Relaxed structures from a DFT study of B substituting for Si at the coincidence interface of tetragonal MoSi2(110) with β-Si3N4(0001)

They can include metastable forms and reference structures, such as a clean host or a free molecule. Learned potentials proposed many of the starting structures, and made any amorphous part.

A periodic cell (BMo27Si53), relaxed in r2SCAN:
81
Lattice="9.6053 0 0 0 9.6053 0 4.8027 4.8027 11.7272" pbc="T T T"
Si 1.543 1.528 1.295
Si 8.063 1.528 1.296
Si 4.803 1.584 1.261
Si 1.6 4.788 1.261
Si 4.803 4.788 1.262
Si 8.007 4.788 1.261
Si 1.543 8.048 1.296
Si 4.803 7.991 1.261
Si 8.063 8.047 1.295
Si 3.193 3.177 2.587
Si 6.414 3.177 2.587
Si 9.606 3.18 2.589
Si 3.193 6.398 2.587
Si 6.414 6.398 2.587
Si 9.606 6.395 2.589
Si 3.196 9.59 2.589
Si 6.411 9.59 2.589
B 9.607 9.591 2.733
Mo 1.6 4.787 3.881
Mo 4.803 4.787 3.877
Mo 8.007 4.787 3.881
Mo 1.588 8.003 3.867
Mo 4.803 7.991 3.881
Mo 8.019 8.003 3.867
Mo 1.588 11.176 3.867
Mo 4.803 11.189 3.881
Mo 8.019 11.177 3.867
Si 9.606 9.59 5.112
Si 3.196 3.18 5.163
Si 6.411 3.18 5.163
Si 9.606 3.181 5.163
Si 3.196 6.395 5.163
Si 6.411 6.395 5.163
Si 9.606 6.394 5.163
Si 3.197 9.59 5.163
Si 6.41 9.59 5.163
Si 4.804 4.787 6.497
Si 8.005 4.787 6.499
Si 11.207 4.787 6.499
Si 4.804 7.989 6.499
Si 8.012 7.996 6.494
Si 11.2 7.996 6.494
Si 4.804 11.191 6.499
Si 8.012 11.184 6.494
Si 11.2 11.184 6.494
Mo 3.201 6.39 7.786
Mo 6.405 6.39 7.786
Mo 9.606 6.389 7.788
Mo 3.202 9.59 7.788
Mo 6.405 9.59 7.788
Mo 9.606 9.59 7.792
Mo 3.201 12.791 7.786
Mo 6.405 12.791 7.786
Mo 9.606 12.792 7.788
Si 4.803 4.788 9.083
Si 8.003 4.788 9.079
Si 11.209 4.788 9.079
Si 4.803 7.988 9.079
Si 8.005 7.99 9.08
Si 11.206 7.99 9.08
Si 4.803 11.193 9.079
Si 8.005 11.191 9.08
Si 11.206 11.191 9.08
Si 6.405 6.389 10.419
Si 9.606 6.388 10.415
Si 12.807 6.389 10.419
Si 6.404 9.59 10.415
Si 9.606 9.59 10.42
Si 12.809 9.59 10.415
Si 6.405 12.791 10.419
Si 9.606 12.793 10.415
Si 12.807 12.791 10.419
Mo 4.803 4.788 11.69
Mo 4.804 7.987 11.701
Mo 8.002 7.986 11.702
Mo 11.211 7.986 11.702
Mo 4.803 11.194 11.701
Mo 8.002 11.195 11.702
Mo 11.21 11.195 11.702
Mo 8.003 14.393 11.701
Mo 11.21 14.393 11.701

A periodic cell (BMo18N32Si59), relaxed in r2SCAN with the first 23 atoms held:
110
Lattice="6.7653 3.9183 0 -6.7868 3.9183 0 -1.0811 -1.0037 25.6823" pbc="T T T"
Si 0.941 5.972 0.062
Si -1.413 4.756 0.24
Mo -3.772 3.502 0.374
Si 0.759 0.897 0.512
Mo 5.305 3.437 0.501
Si 3.086 4.744 0.546
Mo 0.748 3.453 0.586
N -0.237 2.461 22.421
N 4.633 2.502 22.407
N -4.623 2.764 22.398
Si 1.504 2.248 22.485
Si 3.913 4.116 22.478
Si 1.093 5.274 22.542
N 2.167 3.876 22.606
N -2.298 1.153 23.783
N 2.047 1.276 23.806
Si -4.085 3.576 23.821
Si -1.153 2.476 23.9
N -2.33 3.887 23.904
Si -1.728 5.633 23.895
N 0.05 5.395 23.954
Si -2.576 1.001 25.525
Si 1.743 1.267 25.553
Si -0.377 0.19 2.65
Si -4.877 2.82 2.648
Si -2.635 4.113 2.565
Mo -2.624 1.516 2.734
Mo 1.9 1.493 2.726
Si -0.377 2.806 2.705
Si 4.157 2.794 2.66
Si 1.897 4.113 2.699
Mo -0.369 5.42 2.711
Si 0.786 0.862 4.911
Si 3.033 2.163 4.934
Mo -3.742 3.476 4.945
Si -1.482 4.783 4.909
Si 3.033 4.789 4.925
Si 0.755 6.078 4.923
Si -1.489 2.168 4.956
Mo 0.771 3.47 4.964
Mo 5.287 3.473 4.951
Si -0.349 0.207 7.212
Mo -2.607 1.526 7.191
Mo 1.921 1.524 7.176
Si -4.868 2.828 7.186
Si -0.338 2.836 7.211
Si 4.175 2.838 7.182
Si -2.615 4.132 7.211
Si 1.901 4.135 7.238
Mo -0.352 5.441 7.182
Si 0.786 0.879 9.413
Si 3.07 2.203 9.43
Mo -3.742 3.492 9.409
Mo 0.783 3.494 9.428
Mo 5.318 3.505 9.398
Si -1.469 2.184 9.481
Si -1.457 4.842 9.484
Si 3.053 4.795 9.543
Si 0.775 6.078 9.55
Si -2.538 4.052 11.516
Si -0.436 0.301 11.593
Mo 1.99 1.472 11.563
Mo -2.644 1.557 11.668
Mo -0.345 5.434 11.736
Si 1.959 4.017 11.809
Si -0.384 2.772 12.209
Si -5.11 3.047 12.212
B -3.035 5.732 12.728
Si 3.941 4.133 13.781
N -2.244 6.299 13.772
Si 1.502 2.148 13.871
N -4.647 2.652 13.877
N 2.131 3.849 13.881
Si 0.976 5.199 13.899
N -0.216 2.462 13.956
Si -4.124 3.606 15.244
N -2.38 3.814 15.158
Si -1.699 5.428 15.249
N -2.304 0.949 15.282
N 1.951 1.294 15.322
Si -1.306 2.411 15.26
N 0.04 5.296 15.351
Si 1.429 2.202 16.722
N -0.332 2.392 16.719
N -4.626 2.776 16.707
N 2.139 3.832 16.686
Si 3.905 4.019 16.705
Si 1.093 5.266 16.747
N -2.169 6.314 16.689
N -2.347 0.959 18.139
Si -1.321 2.407 18.147
Si -4.13 3.653 18.137
N -2.369 3.841 18.126
Si -1.659 5.464 18.142
N 1.919 1.349 18.159
N 0.108 5.296 18.182
Si 1.443 2.23 19.596
N -0.321 2.406 19.577
N 4.657 2.428 19.573
N -4.634 2.811 19.577
N 2.155 3.853 19.618
Si 3.919 4.044 19.592
Si 1.105 5.283 19.626
N -2.338 1.004 21.007
N 1.952 1.373 21.023
Si -1.295 2.438 21.027
Si -4.115 3.671 21.003
Si -1.645 5.495 21.023
N -2.353 3.868 21.059
N 0.115 5.301 21.067

A periodic cell (BMo18N32Si59), relaxed in r2SCAN with the first 23 atoms held:
110
Lattice="6.7653 3.9183 0 -6.7868 3.9183 0 -1.0811 -1.0037 25.6823" pbc="T T T"
Si 0.941 5.972 0.062
Si -1.413 4.756 0.24
Mo -3.772 3.502 0.374
Si 0.759 0.897 0.512
Mo 5.305 3.437 0.501
Si 3.086 4.744 0.546
Mo 0.748 3.453 0.586
N -0.237 2.461 22.421
N 4.633 2.502 22.407
N -4.623 2.764 22.398
Si 1.504 2.248 22.485
Si 3.913 4.116 22.478
Si 1.093 5.274 22.542
N 2.167 3.876 22.606
N -2.298 1.153 23.783
N 2.047 1.276 23.806
Si -4.085 3.576 23.821
Si -1.153 2.476 23.9
N -2.33 3.887 23.904
Si -1.728 5.633 23.895
N 0.05 5.395 23.954
Si -2.576 1.001 25.525
Si 1.743 1.267 25.553
Si -0.363 0.143 2.645
Si 4.169 2.745 2.648
Si -4.866 2.774 2.635
Si -2.624 4.069 2.557
Mo 1.911 1.447 2.721
Mo -2.613 1.472 2.725
Si -0.366 2.755 2.691
Si 1.913 4.064 2.693
Mo -0.358 5.373 2.694
Si 0.81 0.776 4.902
Si -1.464 2.079 4.939
Si 3.054 2.077 4.929
Mo -3.72 3.391 4.926
Mo 0.792 3.383 4.946
Mo 5.308 3.385 4.936
Si -1.464 4.696 4.877
Si 3.059 4.696 4.905
Si 0.777 5.994 4.898
Si -4.826 2.707 7.149
Mo -0.32 5.32 7.141
Si -0.316 0.088 7.202
Mo -2.569 1.395 7.159
Mo 1.947 1.399 7.169
Si -0.302 2.71 7.188
Si 4.202 2.708 7.181
Si -2.586 4.011 7.182
Si 1.931 4.006 7.202
Si -1.415 2.021 9.415
Mo -3.675 3.325 9.356
Mo 0.836 3.316 9.394
Mo 5.334 3.324 9.388
Si -1.405 4.636 9.405
Si 0.821 5.95 9.375
Si 0.847 0.693 9.503
Si 3.079 2.017 9.497
Si 3.061 4.646 9.469
Si -2.461 3.954 11.539
Mo -0.201 5.308 11.543
Si -0.362 0.078 11.644
Mo 1.986 1.247 11.649
Mo -2.591 1.358 11.592
Si 2.02 3.809 11.869
Si 4.317 2.48 12.133
Si -0.38 2.584 12.19
B -3.711 2.531 12.888
Si 0.939 5.375 13.813
Si 1.502 2.257 13.918
N 4.512 2.647 13.912
N -4.616 2.853 13.887
N 2.109 3.965 13.861
Si 3.907 4.3 13.884
N -0.22 2.533 13.961
N -2.365 3.974 15.165
Si -1.702 5.613 15.235
Si -1.302 2.563 15.283
Si -4.102 3.763 15.303
N 0.057 5.442 15.31
N -2.354 1.151 15.355
N 1.95 1.419 15.366
N -0.327 2.516 16.74
N 4.633 2.521 16.719
N -4.629 2.889 16.718
N 2.142 3.944 16.695
Si 3.908 4.139 16.738
Si 1.091 5.375 16.721
Si 1.43 2.322 16.758
N -2.371 3.928 18.137
Si -1.653 5.551 18.14
N -2.345 1.05 18.18
N 1.918 1.431 18.175
Si -1.322 2.498 18.167
Si -4.131 3.737 18.156
N 0.112 5.373 18.169
Si 1.443 2.286 19.615
N -0.32 2.466 19.595
N 4.662 2.482 19.587
N -4.636 2.862 19.576
N 2.159 3.905 19.627
Si 3.923 4.096 19.605
Si 1.106 5.332 19.615
N -2.336 1.032 21.027
N 1.954 1.397 21.024
Si -1.298 2.464 21.037
Si -4.116 3.693 21.01
Si -1.641 5.518 21.018
N -2.355 3.892 21.067
N 0.117 5.323 21.063

A periodic cell (BMo18N32Si59), relaxed in r2SCAN with the first 23 atoms held:
110
Lattice="6.7653 3.9183 0 -6.7868 3.9183 0 -1.0811 -1.0037 25.6823" pbc="T T T"
Si 0.941 5.972 0.062
Si -1.413 4.756 0.24
Mo -3.772 3.502 0.374
Si 0.759 0.897 0.512
Mo 5.305 3.437 0.501
Si 3.086 4.744 0.546
Mo 0.748 3.453 0.586
N -0.237 2.461 22.421
N 4.633 2.502 22.407
N -4.623 2.764 22.398
Si 1.504 2.248 22.485
Si 3.913 4.116 22.478
Si 1.093 5.274 22.542
N 2.167 3.876 22.606
N -2.298 1.153 23.783
N 2.047 1.276 23.806
Si -4.085 3.576 23.821
Si -1.153 2.476 23.9
N -2.33 3.887 23.904
Si -1.728 5.633 23.895
N 0.05 5.395 23.954
Si -2.576 1.001 25.525
Si 1.743 1.267 25.553
Si -4.888 2.809 2.646
Si -2.646 4.101 2.57
Si -0.388 0.179 2.653
Mo -2.637 1.504 2.739
Mo 1.888 1.479 2.735
Si -0.387 2.793 2.699
Si 4.148 2.783 2.658
Si 1.886 4.101 2.7
Mo -0.38 5.406 2.717
Si 0.769 0.84 4.913
Si 3.018 2.144 4.94
Si -1.497 4.765 4.91
Si 3.013 4.766 4.914
Si 0.733 6.057 4.928
Si -1.509 2.147 4.952
Mo -3.761 3.454 4.957
Mo 0.753 3.451 4.968
Mo 5.267 3.451 4.962
Si -0.383 0.175 7.213
Mo -2.627 1.487 7.195
Mo 1.888 1.493 7.19
Si -4.893 2.793 7.188
Si -0.356 2.808 7.191
Si 4.162 2.821 7.221
Si -2.642 4.117 7.196
Si 1.872 4.097 7.232
Mo -0.381 5.423 7.206
Si 0.807 0.732 9.394
Si -1.574 2.229 9.361
Si 3.04 2.163 9.419
Mo 0.722 3.446 9.419
Mo -3.751 3.462 9.396
Mo 5.276 3.487 9.511
Si -1.472 4.788 9.506
Si 2.962 4.79 9.504
Si 0.736 6.035 9.635
B -0.474 1.37 10.894
Mo 1.863 1.512 11.492
Mo -2.678 1.51 11.599
Si -2.682 4.079 11.601
Si 1.911 3.973 11.804
Mo -0.338 5.355 11.812
Si 4.177 2.634 11.876
Si -0.453 2.842 12.313
Si -5.307 3.214 12.352
N -1.977 6.499 13.696
Si 4.06 4.206 13.833
Si 1.555 2.157 13.854
N -4.623 2.688 13.887
N 2.247 3.856 13.888
Si 1.084 5.185 13.923
N -0.165 2.467 13.994
N -2.327 3.892 15.123
Si -1.629 5.522 15.16
N -2.283 1.057 15.329
N 2.01 1.333 15.318
Si -1.259 2.49 15.293
Si -4.064 3.65 15.251
N 0.105 5.294 15.341
N -2.108 6.367 16.648
Si 1.477 2.24 16.723
N -0.283 2.441 16.741
N -4.584 2.813 16.705
N 2.186 3.867 16.693
Si 3.949 4.065 16.713
Si 1.136 5.297 16.746
Si -4.098 3.682 18.14
N -2.337 3.873 18.116
Si -1.626 5.498 18.109
N -2.314 0.991 18.155
N 1.952 1.378 18.161
Si -1.288 2.44 18.157
N 0.139 5.327 18.173
Si 1.464 2.249 19.599
N -0.3 2.427 19.59
N 4.676 2.445 19.557
N -4.614 2.83 19.574
N 2.174 3.873 19.619
Si 3.939 4.061 19.591
Si 1.123 5.303 19.622
N -2.328 1.011 21.014
N 1.964 1.382 21.025
Si -1.288 2.446 21.029
Si -4.106 3.679 21.006
Si -1.637 5.506 21.012
N -2.345 3.877 21.058
N 0.124 5.312 21.061

A periodic cell (BMo18N32Si59), relaxed in r2SCAN with the first 23 atoms held:
110
Lattice="6.7653 3.9183 0 -6.7868 3.9183 0 -1.0811 -1.0037 25.6823" pbc="T T T"
Si 0.941 5.972 0.062
Si -1.413 4.756 0.24
Mo -3.772 3.502 0.374
Si 0.759 0.897 0.512
Mo 5.305 3.437 0.501
Si 3.086 4.744 0.546
Mo 0.748 3.453 0.586
N -0.237 2.461 22.421
N 4.633 2.502 22.407
N -4.623 2.764 22.398
Si 1.504 2.248 22.485
Si 3.913 4.116 22.478
Si 1.093 5.274 22.542
N 2.167 3.876 22.606
N -2.298 1.153 23.783
N 2.047 1.276 23.806
Si -4.085 3.576 23.821
Si -1.153 2.476 23.9
N -2.33 3.887 23.904
Si -1.728 5.633 23.895
N 0.05 5.395 23.954
Si -2.576 1.001 25.525
Si 1.743 1.267 25.553
Si -0.358 0.158 2.645
Si -4.859 2.789 2.64
Si -2.618 4.083 2.559
Mo -2.605 1.486 2.724
Mo 1.918 1.462 2.719
Si -0.359 2.77 2.696
Si 4.176 2.76 2.652
Si 1.917 4.079 2.693
Mo -0.35 5.388 2.699
Si 0.822 0.8 4.901
Si -1.454 2.108 4.936
Si 3.067 2.103 4.922
Mo -3.709 3.416 4.931
Mo 0.802 3.413 4.947
Mo 5.32 3.411 4.935
Si -1.449 4.726 4.897
Si 3.067 4.726 4.907
Si 0.787 6.02 4.908
Si -0.304 0.121 7.199
Mo -2.55 1.431 7.162
Mo 1.96 1.439 7.159
Si -4.823 2.741 7.169
Si 4.224 2.748 7.174
Si -0.288 2.752 7.189
Si -2.567 4.045 7.188
Si 1.943 4.048 7.202
Mo -0.309 5.362 7.168
Si 0.837 0.783 9.418
Si -1.389 2.083 9.431
Si 3.124 2.075 9.419
Mo -3.663 3.381 9.361
Mo 0.87 3.4 9.394
Mo 5.358 3.371 9.428
Si 3.085 4.699 9.402
Si -1.375 4.659 9.473
Si 0.838 5.985 9.565
Mo 1.996 1.381 11.512
Si -0.182 0.065 11.586
Mo -2.528 1.385 11.577
Si -2.577 3.975 11.587
Si 2.022 3.981 11.83
Mo -0.331 5.348 11.755
Si 4.187 2.591 11.912
Si -4.659 2.886 12.232
B -0.996 1.935 12.836
N 4.666 2.596 13.749
Si 1.487 2.173 13.831
N 2.124 3.89 13.848
Si 3.946 4.26 13.836
N -0.291 2.394 13.947
N -4.796 2.747 13.991
Si 0.98 5.266 13.957
N -2.43 3.91 15.142
Si -1.738 5.535 15.191
N -2.383 1.082 15.346
N 1.929 1.391 15.327
Si -1.366 2.516 15.323
Si -4.183 3.687 15.272
N -0.007 5.264 15.369
Si 1.41 2.275 16.731
N -0.354 2.468 16.739
N 4.604 2.47 16.677
N -4.681 2.848 16.73
N 2.114 3.9 16.699
Si 3.876 4.087 16.732
Si 1.058 5.321 16.758
Si -4.16 3.704 18.15
N -2.397 3.89 18.126
Si -1.683 5.514 18.127
N -2.364 1.01 18.167
N 1.899 1.404 18.162
Si -1.344 2.461 18.17
N 0.08 5.337 18.193
Si 1.431 2.266 19.604
N -0.334 2.442 19.59
N 4.639 2.457 19.575
N -4.654 2.844 19.582
N 2.141 3.888 19.625
Si 3.906 4.074 19.604
Si 1.088 5.315 19.628
N -2.343 1.02 21.019
N 1.947 1.389 21.02
Si -1.303 2.454 21.038
Si -4.123 3.686 21.008
Si -1.652 5.509 21.017
N -2.362 3.882 21.062
N 0.107 5.315 21.072

A periodic cell (BMo18N32Si59), relaxed in r2SCAN with the first 23 atoms held:
110
Lattice="6.7653 3.9183 0 -6.7868 3.9183 0 -1.0811 -1.0037 25.6823" pbc="T T T"
Si 0.941 5.972 0.062
Si -1.413 4.756 0.24
Mo -3.772 3.502 0.374
Si 0.759 0.897 0.512
Mo 5.305 3.437 0.501
Si 3.086 4.744 0.546
Mo 0.748 3.453 0.586
N -0.237 2.461 22.421
N 4.633 2.502 22.407
N -4.623 2.764 22.398
Si 1.504 2.248 22.485
Si 3.913 4.116 22.478
Si 1.093 5.274 22.542
N 2.167 3.876 22.606
N -2.298 1.153 23.783
N 2.047 1.276 23.806
Si -4.085 3.576 23.821
Si -1.153 2.476 23.9
N -2.33 3.887 23.904
Si -1.728 5.633 23.895
N 0.05 5.395 23.954
Si -2.576 1.001 25.525
Si 1.743 1.267 25.553
Si -2.646 4.109 2.572
Si -0.388 0.186 2.655
Mo -2.637 1.512 2.742
Mo 1.888 1.487 2.735
Si -4.887 2.817 2.655
Si -0.388 2.803 2.704
Si 4.147 2.79 2.659
Si 1.885 4.11 2.703
Mo -0.381 5.415 2.723
Si 0.769 0.857 4.918
Si 3.013 2.156 4.942
Si -1.502 4.777 4.917
Si 3.014 4.783 4.925
Si 0.738 6.074 4.937
Si -1.509 2.162 4.961
Mo -3.762 3.468 4.965
Mo 0.752 3.465 4.974
Mo 5.267 3.467 4.964
Si -0.379 0.196 7.213
Mo -2.636 1.522 7.205
Mo 1.893 1.514 7.193
Si -4.881 2.828 7.236
Si -0.364 2.832 7.208
Si 4.138 2.831 7.192
Si -2.652 4.123 7.232
Si 1.872 4.136 7.236
Mo -0.384 5.438 7.204
Si 0.736 0.855 9.403
Si -1.494 2.148 9.437
Mo 0.735 3.504 9.409
Mo 5.265 3.494 9.41
Si 3.012 2.197 9.474
Mo -3.75 3.492 9.507
Si 3.013 4.783 9.543
Si -1.522 4.878 9.47
Si 0.749 6.085 9.573
B -1.846 3.637 11.126
Mo 1.751 1.583 11.504
Si -0.476 0.302 11.594
Mo -2.643 1.601 11.633
Mo -0.37 5.439 11.747
Si 1.974 4.026 11.822
Si -5.059 3.147 12.157
Si -2.775 5.67 12.208
Si -0.354 2.778 12.274
N -2.095 6.354 13.738
N -4.582 2.706 13.825
Si 4.024 4.15 13.771
Si 1.524 2.182 13.868
N 2.213 3.867 13.892
Si 1.083 5.235 13.886
N -0.192 2.528 13.999
Si -4.081 3.645 15.225
N -2.341 3.861 15.155
Si -1.635 5.472 15.213
N -2.266 0.985 15.282
N 1.982 1.324 15.31
Si -1.283 2.454 15.288
N 0.11 5.322 15.318
Si 1.461 2.226 16.721
N -0.3 2.42 16.735
N -4.588 2.801 16.686
N 2.178 3.85 16.687
Si 3.944 4.039 16.696
Si 1.135 5.286 16.733
N -2.119 6.339 16.669
N -2.322 0.975 18.14
Si -4.103 3.669 18.129
N -2.343 3.858 18.124
Si -1.63 5.481 18.125
N 1.944 1.363 18.156
Si -1.297 2.424 18.155
N 0.137 5.313 18.165
Si 1.46 2.238 19.596
N -0.305 2.415 19.586
N 4.675 2.437 19.563
N -4.617 2.821 19.568
N 2.171 3.862 19.616
Si 3.935 4.053 19.586
Si 1.121 5.292 19.618
N -2.331 1.007 21.009
N 1.961 1.377 21.023
Si -1.289 2.442 21.028
Si -4.108 3.674 21.002
Si -1.637 5.501 21.017
N -2.346 3.872 21.059
N 0.124 5.306 21.06

A periodic cell (BMo18N32Si59), relaxed in r2SCAN with the first 23 atoms held:
110
Lattice="6.7653 3.9183 0 -6.7868 3.9183 0 -1.0811 -1.0037 25.6823" pbc="T T T"
Si 0.941 5.972 0.062
Si -1.413 4.756 0.24
Mo -3.772 3.502 0.374
Si 0.759 0.897 0.512
Mo 5.305 3.437 0.501
Si 3.086 4.744 0.546
Mo 0.748 3.453 0.586
N -0.237 2.461 22.421
N 4.633 2.502 22.407
N -4.623 2.764 22.398
Si 1.504 2.248 22.485
Si 3.913 4.116 22.478
Si 1.093 5.274 22.542
N 2.167 3.876 22.606
N -2.298 1.153 23.783
N 2.047 1.276 23.806
Si -4.085 3.576 23.821
Si -1.153 2.476 23.9
N -2.33 3.887 23.904
Si -1.728 5.633 23.895
N 0.05 5.395 23.954
Si -2.576 1.001 25.525
Si 1.743 1.267 25.553
Si -0.389 0.186 2.647
Si -4.891 2.817 2.642
Si -2.648 4.11 2.563
Mo -2.638 1.512 2.73
Mo 1.886 1.488 2.724
Si -0.392 2.801 2.694
Si 4.143 2.789 2.652
Si 1.884 4.109 2.696
Mo -0.383 5.415 2.704
Si 0.762 0.855 4.903
Si -1.515 2.159 4.941
Si 3.006 2.155 4.925
Mo -3.766 3.466 4.937
Mo 5.262 3.465 4.942
Si -1.505 4.774 4.899
Si 3.013 4.782 4.911
Si 0.729 6.068 4.914
Mo 0.744 3.462 4.953
Si -0.389 0.193 7.201
Mo -2.638 1.512 7.182
Mo 1.882 1.507 7.165
Si -4.898 2.822 7.175
Si -0.388 2.814 7.187
Si 4.143 2.828 7.166
Si -2.661 4.117 7.2
Si 1.87 4.128 7.194
Mo -0.396 5.439 7.178
Si 0.742 0.877 9.401
Si 3.011 2.201 9.403
Mo -3.794 3.484 9.437
Mo 0.732 3.509 9.36
Mo 5.266 3.47 9.425
Si 3.005 4.792 9.445
Si -1.542 2.168 9.505
Si -1.508 4.788 9.453
Si 0.736 6.074 9.526
Mo 1.838 1.667 11.507
Si -0.458 0.337 11.551
B 0.91 3.669 11.552
Si -2.658 4.073 11.589
Mo -2.735 1.449 11.688
Mo -0.359 5.419 11.723
Si 4.14 2.579 12.024
Si -5.118 3.204 12.193
Si -0.669 2.696 12.387
N 4.766 2.564 13.769
N -4.611 2.733 13.816
Si 1.565 2.287 13.887
Si 4.003 4.187 13.921
Si 1.14 5.188 13.862
N -0.183 2.497 14.034
N 2.271 3.902 14.066
N -2.328 3.898 15.145
Si -4.075 3.68 15.228
Si -1.61 5.515 15.191
N 1.998 1.358 15.312
Si -1.262 2.497 15.339
N 0.131 5.309 15.295
N -2.268 1.064 15.37
Si 1.485 2.246 16.74
N -4.585 2.822 16.68
Si 3.952 4.064 16.748
Si 1.143 5.296 16.726
N -2.096 6.368 16.669
N -0.274 2.456 16.77
N 2.194 3.867 16.765
Si -4.096 3.677 18.131
N -2.335 3.871 18.126
Si -1.62 5.497 18.121
N -2.305 0.995 18.178
N 1.955 1.369 18.169
Si -1.283 2.444 18.178
N 0.144 5.329 18.163
Si 1.47 2.247 19.606
N -0.293 2.43 19.604
N 4.679 2.444 19.566
N -4.61 2.824 19.568
N 2.178 3.869 19.64
Si 3.941 4.06 19.605
Si 1.126 5.297 19.617
N -2.325 1.013 21.022
N 1.965 1.377 21.029
Si -1.287 2.447 21.034
Si -4.105 3.675 21.002
Si -1.634 5.503 21.015
N -2.344 3.875 21.062
N 0.126 5.311 21.06

A periodic cell (BMo18N32Si59), relaxed in r2SCAN with the first 23 atoms held:
110
Lattice="6.7653 3.9183 0 -6.7868 3.9183 0 -1.0811 -1.0037 25.6823" pbc="T T T"
Si 0.941 5.972 0.062
Si -1.413 4.756 0.24
Mo -3.772 3.502 0.374
Si 0.759 0.897 0.512
Mo 5.305 3.437 0.501
Si 3.086 4.744 0.546
Mo 0.748 3.453 0.586
N -0.237 2.461 22.421
N 4.633 2.502 22.407
N -4.623 2.764 22.398
Si 1.504 2.248 22.485
Si 3.913 4.116 22.478
Si 1.093 5.274 22.542
N 2.167 3.876 22.606
N -2.298 1.153 23.783
N 2.047 1.276 23.806
Si -4.085 3.576 23.821
Si -1.153 2.476 23.9
N -2.33 3.887 23.904
Si -1.728 5.633 23.895
N 0.05 5.395 23.954
Si -2.576 1.001 25.525
Si 1.743 1.267 25.553
Si -0.38 0.16 2.649
Si -4.882 2.789 2.643
Si -2.639 4.084 2.566
Mo -2.63 1.486 2.734
Mo 1.894 1.462 2.727
Si -0.382 2.773 2.697
Si 4.153 2.763 2.653
Si 1.895 4.082 2.7
Mo -0.375 5.388 2.707
Si 0.779 0.804 4.908
Si 3.027 2.107 4.934
Mo -3.75 3.419 4.942
Mo 5.279 3.415 4.944
Si -1.489 4.728 4.903
Si 3.028 4.73 4.919
Si 0.748 6.022 4.919
Si -1.496 2.111 4.951
Mo 0.762 3.415 4.958
Si -0.362 0.125 7.209
Mo -2.612 1.436 7.18
Mo 1.905 1.443 7.168
Si -4.876 2.746 7.182
Si -0.349 2.753 7.199
Si 4.17 2.758 7.182
Si -2.625 4.049 7.199
Si 1.886 4.053 7.226
Mo -0.36 5.365 7.176
Si 0.786 0.759 9.432
Si 3.039 2.083 9.412
Mo -3.73 3.391 9.376
Mo 0.759 3.385 9.412
Mo 5.277 3.391 9.428
Si -1.479 2.08 9.468
Si -1.448 4.695 9.453
Si 2.994 4.714 9.493
Si 0.761 5.997 9.566
Si -0.306 0.109 11.608
Mo -2.64 1.403 11.601
Mo 1.916 1.39 11.576
Si -2.588 4.021 11.55
Mo -0.41 5.372 11.745
Si 1.895 3.929 11.789
Si 4.144 2.638 11.872
Si -0.465 2.545 12.236
B -4.775 3.739 12.862
N 4.732 2.567 13.727
Si 4.069 4.226 13.827
Si 1.07 5.318 13.842
Si 1.578 2.242 13.885
N -4.652 2.85 13.915
N 2.236 3.952 13.862
N -0.148 2.531 13.973
N -2.313 3.928 15.154
Si -1.621 5.557 15.171
N -2.267 1.089 15.32
Si -1.245 2.526 15.284
Si -4.044 3.732 15.325
N 0.125 5.37 15.307
N 2.032 1.415 15.352
Si 1.483 2.299 16.748
N -0.277 2.486 16.741
N 4.686 2.484 16.657
N -4.582 2.859 16.725
N 2.195 3.919 16.693
Si 3.96 4.102 16.712
Si 1.137 5.341 16.729
N -2.336 3.905 18.126
Si -1.621 5.53 18.113
N -2.307 1.022 18.157
N 1.956 1.413 18.173
Si -1.286 2.473 18.16
Si -4.095 3.717 18.164
N 0.143 5.355 18.161
Si 1.465 2.273 19.611
N -0.299 2.45 19.593
N 4.681 2.467 19.561
N -4.615 2.85 19.579
N 2.177 3.894 19.619
Si 3.943 4.083 19.591
Si 1.124 5.321 19.618
N -2.326 1.022 21.017
N 1.965 1.392 21.026
Si -1.288 2.457 21.033
Si -4.106 3.688 21.015
Si -1.635 5.516 21.012
N -2.345 3.887 21.06
N 0.125 5.32 21.057
